Relaxed crystal structures

Ba6SrHf(BO3)6 (R-3), relaxed in r2SCAN:
{"group": "R-3", "cell": {"a": 12.978, "c": 9.603}, "sites": [["Ba", "18f", 0.0369, 0.4679, 0.3087], ["Sr", "3a", 0, 0, 0], ["Hf", "3b", 0, 0, 0.5], ["B", "18f", 0.0594, 0.1918, 0.244], ["O", "18f", 0.0095, 0.2574, 0.2002], ["O", "18f", 0.0372, 0.8691, 0.1611], ["O", "18f", 0.0415, 0.1505, 0.3831]]}

Sr6ZnHf(BO3)6 (R-3), relaxed in r2SCAN:
{"group": "R-3", "cell": {"a": 12.079, "c": 9.25}, "sites": [["Sr", "18f", 0.0331, 0.468, 0.3131], ["Zn", "3a", 0, 0, 0], ["Hf", "3b", 0, 0, 0.5], ["B", "18f", 0.0592, 0.1908, 0.2305], ["O", "18f", 0.0114, 0.2661, 0.1852], ["O", "18f", 0.0272, 0.8727, 0.1436], ["O", "18f", 0.0493, 0.1605, 0.3786]]}

Ba6ZnHf(BO3)6 (R-3), relaxed in r2SCAN:
{"group": "R-3", "cell": {"a": 12.688, "c": 9.434}, "sites": [["Ba", "18f", 0.0325, 0.4679, 0.3098], ["Zn", "3a", 0, 0, 0], ["Hf", "3b", 0, 0, 0.5], ["B", "18f", 0.057, 0.183, 0.2325], ["O", "18f", 0.0145, 0.2587, 0.1913], ["O", "18f", 0.0282, 0.88, 0.1442], ["O", "18f", 0.0474, 0.1524, 0.3777]]}

Mg6CdHf(BO3)6 (R-3), relaxed in r2SCAN:
{"group": "R-3", "cell": {"a": 11.999, "c": 8.556}, "sites": [["Mg", "18f", -0.0103, 0.4382, 0.317], ["Cd", "3a", 0, 0, 0], ["Hf", "3b", 0, 0, 0.5], ["B", "18f", -0.004, 0.1913, 0.2433], ["O", "18f", -0.053, 0.2721, 0.214], ["O", "18f", 0.1072, 0.9212, 0.1414], ["O", "18f", -0.0593, 0.1085, 0.3697]]}

Ca6ZnHf(BO3)6 (R-3), no spin, relaxed in r2SCAN:
{"group": "R-3", "cell": {"a": 11.664, "c": 9.018}, "sites": [["Ca", "18f", 0.0312, 0.463, 0.3131], ["Zn", "3a", 0, 0, 0], ["Hf", "3b", 0, 0, 0.5], ["B", "18f", 0.0595, 0.1964, 0.2279], ["O", "18f", 0.012, 0.2741, 0.176], ["O", "18f", 0.0265, 0.8671, 0.1431], ["O", "18f", 0.0444, 0.1649, 0.3787]]}

Ba6MgHf(BO3)6 (R-3), relaxed in r2SCAN:
{"group": "R-3", "cell": {"a": 12.704, "c": 9.422}, "sites": [["Ba", "18f", 0.0331, 0.468, 0.3097], ["Mg", "3a", 0, 0, 0], ["Hf", "3b", 0, 0, 0.5], ["B", "18f", 0.0571, 0.1835, 0.2325], ["O", "18f", 0.0144, 0.2592, 0.192], ["O", "18f", 0.0296, 0.8812, 0.143], ["O", "18f", 0.0476, 0.1524, 0.3777]]}

Ba6CaHf(BO3)6 (R-3), relaxed in r2SCAN:
{"group": "R-3", "cell": {"a": 12.857, "c": 9.537}, "sites": [["Ba", "18f", 0.0352, 0.4681, 0.3093], ["Ca", "3a", 0, 0, 0], ["Hf", "3b", 0, 0, 0.5], ["B", "18f", 0.059, 0.1889, 0.2397], ["O", "18f", 0.0123, 0.2588, 0.1969], ["O", "18f", 0.0336, 0.8735, 0.1542], ["O", "18f", 0.0442, 0.1516, 0.3812]]}

CaMg6Hf(BO3)6 (R-3), relaxed in r2SCAN:
{"group": "R-3", "cell": {"a": 12.042, "c": 8.527}, "sites": [["Mg", "18f", -0.0076, 0.4394, 0.3159], ["Ca", "3a", 0, 0, 0], ["Hf", "3b", 0, 0, 0.5], ["B", "18f", -0.002, 0.1933, 0.2433], ["O", "18f", -0.0524, 0.2724, 0.2132], ["O", "18f", 0.1068, 0.9186, 0.1429], ["O", "18f", -0.0573, 0.11, 0.37]]}

Sr6CaHf(BO4)(BO3)5 (P1), no spin, relaxed in r2SCAN:
{"group": "P1", "cell": {"a": 7.85, "b": 7.852, "c": 7.853, "alpha": 105.45, "beta": 105.25, "gamma": 105.25}, "sites": [["Sr", "1a", 0.3492, 0.7431, 0.8464], ["Sr", "1a", 0.7769, 0.8542, 0.3421], ["Sr", "1a", 0.8539, 0.3448, 0.7437], ["Sr", "1a", 0.6561, 0.2687, 0.1474], ["Sr", "1a", 0.2709, 0.1603, 0.6604], ["Sr", "1a", 0.1458, 0.6253, 0.2716], ["Ca", "1a", -0.0064, -0.0063, -0.007], ["Hf", "1a", 0.5055, 0.5013, 0.5006], ["B", "1a", 0.2979, 0.372, 0.0439], ["B", "1a", 0.4144, 0.0419, 0.2844], ["B", "1a", 0.0459, 0.294, 0.3796], ["B", "1a", 0.7047, 0.615, 0.9478], ["B", "1a", 0.6264, 0.9537, 0.7012], ["B", "1a", 0.9592, 0.6968, 0.6228], ["O", "1a", 0.2029, 0.4482, 0.9318], ["O", "1a", 0.5078, 0.9562, 0.1939], ["O", "1a", 0.9371, 0.2097, 0.4645], ["O", "1a", 0.8076, 0.551, 0.0694], ["O", "1a", 0.5562, 0.0712, 0.8004], ["O", "1a", 0.0808, 0.7956, 0.5568], ["O", "1a", 0.2213, 0.9273, 0.2231], ["O", "1a", 0.9803, 0.281, 0.1939], ["O", "1a", 0.2848, 0.1869, 0.9858], ["O", "1a", 0.8088, 0.0079, 0.7079], ["O", "1a", 0.0099, 0.7047, 0.8051], ["O", "1a", 0.7084, 0.7953, -0.0053], ["O", "1a", 0.4244, 0.4921, 0.2268], ["O", "1a", 0.4862, 0.2171, 0.4199], ["O", "1a", 0.2299, 0.4263, 0.4949], ["O", "1a", 0.5808, 0.483, 0.7669], ["O", "1a", 0.501, 0.7692, 0.581], ["O", "1a", 0.7761, 0.5743, 0.4941], ["O", "1a", 0.1019, 1.0091, 0.3091]]}

Ba6MgHf(BO3)6 (R-3), relaxed in BEEF-vdW:
{"group": "R-3", "cell": {"a": 12.896, "c": 9.508}, "sites": [["Ba", "18f", 0.0336, 0.4671, 0.3089], ["Mg", "3a", 0, 0, 0], ["Hf", "3b", 0, 0, 0.5], ["B", "18f", 0.0554, 0.184, 0.2335], ["O", "18f", 0.0116, 0.2581, 0.1945], ["O", "18f", 0.0338, 0.883, 0.1434], ["O", "18f", 0.0459, 0.1516, 0.3783]]}
